Relaxed structures: P4/nmm BaHBr(001) on Cmcm InVO4(112)

6 cells of BaHBr(001) on 2 of InVO4(112), with [120] along [1-10]; the film is strained by +1.5% and −4.8% in the plane and +2.4% along its normal. The learned potential PET-MAD placed the film on the substrate, for up to three pairs of terminations. DFT then relaxed up to 6 Å on each side of the interface, with the rest of the substrate held and the rest of the film rigid, and the same atoms of each slab alone.

The interface (36 Ba, 36 Br, 36 H, 28 In, 112 O and 28 V atoms), relaxed in r2SCAN+rVV10:
276
Lattice="-10.2185 0 0 3.745 -11.5856 0 0 0 56" pbc="T T F"
O -7.012 -2.663 7.173
O -1.902 -2.663 7.173
O -4.835 -1.657 8.446
O 0.274 -1.657 8.446
O -6.753 -10.12 8.605
O -1.643 -10.12 8.605
O -7.684 -7.438 8.62
O -2.574 -7.438 8.62
V -6.446 -2.239 8.595
V -1.336 -2.239 8.595
In -5.315 -11.535 9.172
In -0.205 -11.535 9.172
O -7.286 -0.916 9.312
O -2.176 -0.916 9.312
In -6.957 -5.762 9.406
In -1.848 -5.762 9.406
V -2.531 -8.985 9.474
V 2.578 -8.985 9.474
O -6.59 -3.778 9.705
O -1.481 -3.778 9.705
O -4.135 -9.63 9.866
O 0.974 -9.63 9.866
O -5.046 -6.351 10.009
O 0.063 -6.351 10.009
O -6.847 -8.675 10.909
O -1.737 -8.675 10.909
O -5.802 -11.441 11.274
O -0.692 -11.441 11.274
O -7.88 -5.539 11.318
O -2.771 -5.539 11.318
O -8.752 -2.518 11.436
O -3.643 -2.518 11.436
V -4.435 -6.042 11.54
V 0.674 -6.042 11.54
In -5.099 -9.484 11.823
In 0.01 -9.484 11.823
In -6.993 -3.624 11.838
In -1.883 -3.624 11.838
O -5.26 -4.815 12.279
O -0.151 -4.815 12.279
V -9.527 -1.309 12.268
V -4.417 -1.309 12.268
O -4.526 -7.5 12.508
O 0.583 -7.5 12.508
O -6.058 -1.871 12.633
O -0.949 -1.871 12.633
O -3.367 -10.261 12.794
O 1.743 -10.261 12.794
O -8.729 -0.96 13.675
O -3.62 -0.96 13.675
O -6.048 -9.378 13.832
O -0.939 -9.378 13.832
O -7.618 -3.754 13.95
O -2.509 -3.754 13.95
O -6.856 -6.429 14.141
O -1.747 -6.429 14.141
V -2.579 -9.927 14.214
V 2.53 -9.927 14.214
In -5.109 -7.567 14.588
In 0 -7.567 14.588
In -6.982 -1.774 14.588
In -1.873 -1.774 14.588
O -3.362 -8.706 15.035
O 1.747 -8.706 15.035
V -7.639 -5.208 14.962
V -2.53 -5.208 14.962
O -2.6 -11.38 15.226
O 2.509 -11.38 15.226
O -4.17 -5.756 15.344
O 0.939 -5.756 15.344
O -5.235 -2.588 15.501
O -0.125 -2.588 15.501
O -6.856 -4.861 16.392
O -1.747 -4.861 16.392
O -7.921 -1.693 16.549
O -2.812 -1.693 16.549
O -5.745 -7.655 16.666
O -0.636 -7.655 16.666
O -4.984 -10.33 16.858
O 0.125 -10.33 16.858
V -4.452 -2.242 16.931
V 0.657 -2.242 16.931
In -3.237 -11.468 17.305
In 1.873 -11.468 17.305
In -5.109 -5.675 17.305
In 0 -5.675 17.305
V -5.767 -9.109 17.678
V -0.657 -9.109 17.678
O -5.235 -1.021 17.752
O -0.125 -1.021 17.752
O -4.473 -3.695 17.943
O 0.636 -3.695 17.943
O -2.297 -9.658 18.061
O 2.812 -9.658 18.061
O -3.362 -6.489 18.217
O 1.747 -6.489 18.217
O -4.984 -8.762 19.108
O 0.125 -8.762 19.108
O -6.048 -5.594 19.265
O -0.939 -5.594 19.265
O -3.873 -11.556 19.383
O 1.236 -11.556 19.383
V -7.688 -6.143 19.647
V -2.579 -6.143 19.647
O -6.856 -2.645 19.574
O -1.747 -2.645 19.574
In -3.237 -9.576 20.021
In 1.872 -9.576 20.021
In -5.109 -3.784 20.021
In 0 -3.784 20.021
V -7.639 -1.424 20.395
V -2.53 -1.424 20.395
O -8.471 -4.922 20.468
O -3.362 -4.922 20.468
O -7.71 -7.596 20.659
O -2.6 -7.596 20.659
O -9.279 -1.973 20.777
O -4.17 -1.973 20.777
O -6.599 -10.39 20.934
O -1.49 -10.39 20.934
O -6.855 -1.078 21.813
O -1.752 -1.079 21.816
O -4.172 -9.479 21.976
O 0.948 -9.489 21.968
O -5.718 -3.87 22.109
O -0.63 -3.849 22.104
V -0.686 -10.055 22.349
O 0.111 -6.509 22.325
V -5.814 -10.039 22.354
O -4.98 -6.544 22.352
In -3.207 -7.707 22.742
In 1.855 -7.691 22.737
In -5.114 -1.866 22.745
In -0.013 -1.866 22.756
O -6.61 -8.82 23.146
V -5.791 -5.317 23.108
V -0.7 -5.293 23.104
O -1.441 -8.823 23.161
O -5.808 -11.503 23.34
O -0.654 -11.505 23.348
O -7.444 -5.846 23.423
O -2.345 -5.821 23.4
O -8.479 -2.663 23.657
O -3.377 -2.637 23.693
O -5.11 -5.008 24.604
O -0.012 -4.974 24.602
O -6.061 -1.744 24.689
O -0.955 -1.749 24.728
O 1.338 -7.662 24.84
O -3.541 -7.726 24.869
O -2.962 -10.57 24.978
O 2.118 -10.47 25.126
V -7.67 -2.373 25.082
V -2.558 -2.397 25.12
In 1.799 -5.659 25.343
In -3.309 -5.713 25.362
In -1.218 -11.577 25.463
In -6.344 -11.526 25.454
O -5.401 -9.698 25.758
V -3.76 -9.309 25.77
V 1.283 -9.197 25.849
O -7.472 -3.898 25.848
O -2.447 -3.945 25.88
O -0.287 -9.825 26.122
O -8.614 -1.335 26.064
O -3.402 -1.279 26.094
O -3.23 -9.227 27.321
O 1.991 -8.759 27.26
Br -4.167 -6.338 27.855
Br 1.395 -5.453 28.041
Br -6.05 -1.041 28.16
Br -6.542 -11.08 28.372
Br -2.134 -3.108 28.815
Br -0.483 -8.85 29.085
Ba -9.271 -2.24 29.464
Ba -7.543 -8.039 29.614
Ba -5.262 -3.932 29.615
Ba -3.126 -0.192 29.58
Ba -3.451 -9.899 29.723
Ba -1.351 -5.997 29.886
H -6.374 -5.955 30.932
H -7.322 -3.126 30.988
H 1.731 -9.941 31.133
H -5.482 -8.877 31.057
H -3.43 -5.039 31.144
H -0.055 -4.079 31.098
H -4.258 -2.084 31.108
H -1.044 -1.165 31.081
H -8.272 -0.349 31.05
H -1.444 -10.951 31.16
H -2.553 -7.873 31.197
H 0.804 -6.881 31.166
Ba -0.358 -8.923 32.487
Ba -2.185 -3.069 32.49
Ba -6.517 -10.864 32.567
Ba -4.451 -6.968 32.644
Ba -8.365 -5.029 32.616
Ba -6.26 -1.19 32.611
Br -3.443 -9.869 33.71
Br -7.474 -7.939 33.71
Br -1.285 -6.008 33.71
Br -5.316 -4.077 33.71
Br -9.346 -2.146 33.71
Br -3.158 -0.215 33.71
Br -6.537 -10.835 35.992
Br -0.349 -8.904 35.992
Br -4.379 -6.973 35.992
Br -8.409 -5.042 35.992
Br -2.221 -3.111 35.992
Br -6.252 -1.18 35.992
Ba -3.444 -9.871 37.142
Ba -7.475 -7.94 37.142
Ba -1.286 -6.009 37.142
Ba -5.317 -4.078 37.142
Ba -9.347 -2.147 37.142
Ba -3.159 -0.216 37.142
H -1.428 -10.835 38.606
H 1.663 -9.868 38.608
H -5.458 -8.904 38.606
H -2.367 -7.937 38.608
H 0.73 -6.973 38.606
H -6.397 -6.007 38.608
H -3.3 -5.042 38.606
H -0.209 -4.076 38.608
H -7.33 -3.111 38.606
H -4.24 -2.145 38.608
H -1.142 -1.181 38.606
H -8.27 -0.214 38.608
Ba -6.539 -10.835 40.072
Ba -0.35 -8.904 40.072
Ba -4.381 -6.973 40.072
Ba -8.411 -5.042 40.072
Ba -2.223 -3.111 40.072
Ba -6.253 -1.181 40.072
Br -3.443 -9.869 41.222
Br -7.474 -7.939 41.222
Br -1.285 -6.008 41.222
Br -5.316 -4.077 41.222
Br -9.346 -2.146 41.222
Br -3.158 -0.215 41.222
Br -6.537 -10.835 43.504
Br -0.349 -8.904 43.504
Br -4.379 -6.973 43.504
Br -8.409 -5.042 43.504
Br -2.221 -3.111 43.504
Br -6.252 -1.18 43.504
Ba -3.452 -9.87 44.642
Ba -7.482 -7.939 44.642
Ba -1.294 -6.008 44.642
Ba -5.324 -4.077 44.642
Ba -9.354 -2.147 44.642
Ba -3.166 -0.216 44.642
H -1.432 -10.838 46.1
H 1.659 -9.868 46.104
H -5.462 -8.907 46.1
H -2.371 -7.937 46.104
H 0.726 -6.976 46.1
H -6.402 -6.006 46.104
H -3.304 -5.045 46.1
H -0.213 -4.075 46.104
H -7.335 -3.114 46.1
H -4.244 -2.144 46.104
H -1.147 -1.183 46.1
H -8.274 -0.213 46.104
Ba -6.542 -10.832 47.551
Ba -0.354 -8.901 47.551
Ba -4.384 -6.97 47.551
Ba -8.414 -5.039 47.551
Ba -2.226 -3.108 47.551
Ba -6.256 -1.177 47.551
Br -3.447 -9.865 48.793
Br -7.477 -7.934 48.793
Br -1.289 -6.003 48.793
Br -5.319 -4.072 48.793
Br -9.35 -2.141 48.793
Br -3.161 -0.21 48.793

The strained slab of P4/nmm BaHBr(001) alone (36 Ba, 36 Br and 36 H atoms), relaxed in r2SCAN+rVV10:
108
Lattice="-10.2185 0 0 3.745 -11.5856 0 0 0 33.6" pbc="T T F"
Br -6.525 -10.789 6.644
Br -0.336 -8.858 6.646
Br -4.366 -6.928 6.644
Br -8.396 -4.998 6.646
Br -2.208 -3.066 6.646
Br -6.239 -1.135 6.646
Ba -3.431 -9.824 7.846
Ba -7.461 -7.893 7.847
Ba -1.273 -5.962 7.847
Ba -5.303 -4.033 7.847
Ba -9.333 -2.1 7.845
Ba -3.144 -0.169 7.846
H -1.415 -10.791 9.305
H 1.678 -9.825 9.309
H -5.446 -8.86 9.305
H -2.353 -7.894 9.309
H 0.743 -6.929 9.305
H -6.382 -5.963 9.31
H -3.288 -4.998 9.305
H -0.194 -4.032 9.309
H -7.319 -3.067 9.305
H -4.224 -2.101 9.309
H -1.129 -1.136 9.304
H -8.256 -0.17 9.309
Ba -6.525 -10.79 10.762
Ba -0.337 -8.859 10.761
Ba -4.367 -6.928 10.762
Ba -8.398 -4.997 10.761
Ba -2.21 -3.066 10.76
Ba -6.24 -1.135 10.759
Br -3.43 -9.825 11.905
Br -7.46 -7.894 11.905
Br -1.272 -5.963 11.905
Br -5.303 -4.032 11.905
Br -9.333 -2.101 11.905
Br -3.145 -0.17 11.905
Br -6.524 -10.791 14.187
Br -0.336 -8.86 14.187
Br -4.366 -6.929 14.187
Br -8.396 -4.998 14.187
Br -2.208 -3.067 14.187
Br -6.239 -1.136 14.187
Ba -3.431 -9.826 15.337
Ba -7.462 -7.896 15.337
Ba -1.273 -5.965 15.337
Ba -5.304 -4.034 15.337
Ba -9.334 -2.103 15.337
Ba -3.146 -0.172 15.337
H -1.415 -10.791 16.801
H 1.676 -9.824 16.803
H -5.445 -8.86 16.801
H -2.354 -7.893 16.803
H 0.743 -6.929 16.801
H -6.384 -5.962 16.803
H -3.287 -4.998 16.801
H -0.196 -4.031 16.803
H -7.317 -3.067 16.801
H -4.227 -2.1 16.803
H -1.129 -1.136 16.801
H -8.257 -0.169 16.803
Ba -6.526 -10.791 18.266
Ba -0.337 -8.86 18.266
Ba -4.368 -6.929 18.266
Ba -8.398 -4.998 18.266
Ba -2.21 -3.067 18.266
Ba -6.24 -1.136 18.266
Br -3.43 -9.825 19.417
Br -7.46 -7.894 19.417
Br -1.272 -5.963 19.417
Br -5.303 -4.032 19.417
Br -9.333 -2.101 19.417
Br -3.145 -0.17 19.417
Br -6.524 -10.791 21.699
Br -0.336 -8.86 21.699
Br -4.366 -6.929 21.699
Br -8.396 -4.998 21.699
Br -2.208 -3.067 21.699
Br -6.239 -1.136 21.699
Ba -3.439 -9.826 22.837
Ba -7.469 -7.895 22.837
Ba -1.281 -5.964 22.837
Ba -5.311 -4.033 22.837
Ba -9.341 -2.102 22.837
Ba -3.153 -0.171 22.837
H -1.419 -10.793 24.295
H 1.672 -9.823 24.299
H -5.449 -8.863 24.295
H -2.358 -7.892 24.299
H 0.739 -6.931 24.295
H -6.389 -5.961 24.299
H -3.291 -5.001 24.295
H -0.201 -4.03 24.299
H -7.322 -3.07 24.295
H -4.231 -2.099 24.299
H -1.133 -1.139 24.295
H -8.261 -0.169 24.299
Ba -6.529 -10.787 25.746
Ba -0.341 -8.856 25.746
Ba -4.371 -6.925 25.746
Ba -8.401 -4.994 25.746
Ba -2.213 -3.063 25.746
Ba -6.243 -1.133 25.746
Br -3.434 -9.821 26.988
Br -7.464 -7.89 26.988
Br -1.276 -5.959 26.988
Br -5.306 -4.028 26.988
Br -9.337 -2.097 26.988
Br -3.148 -0.166 26.988
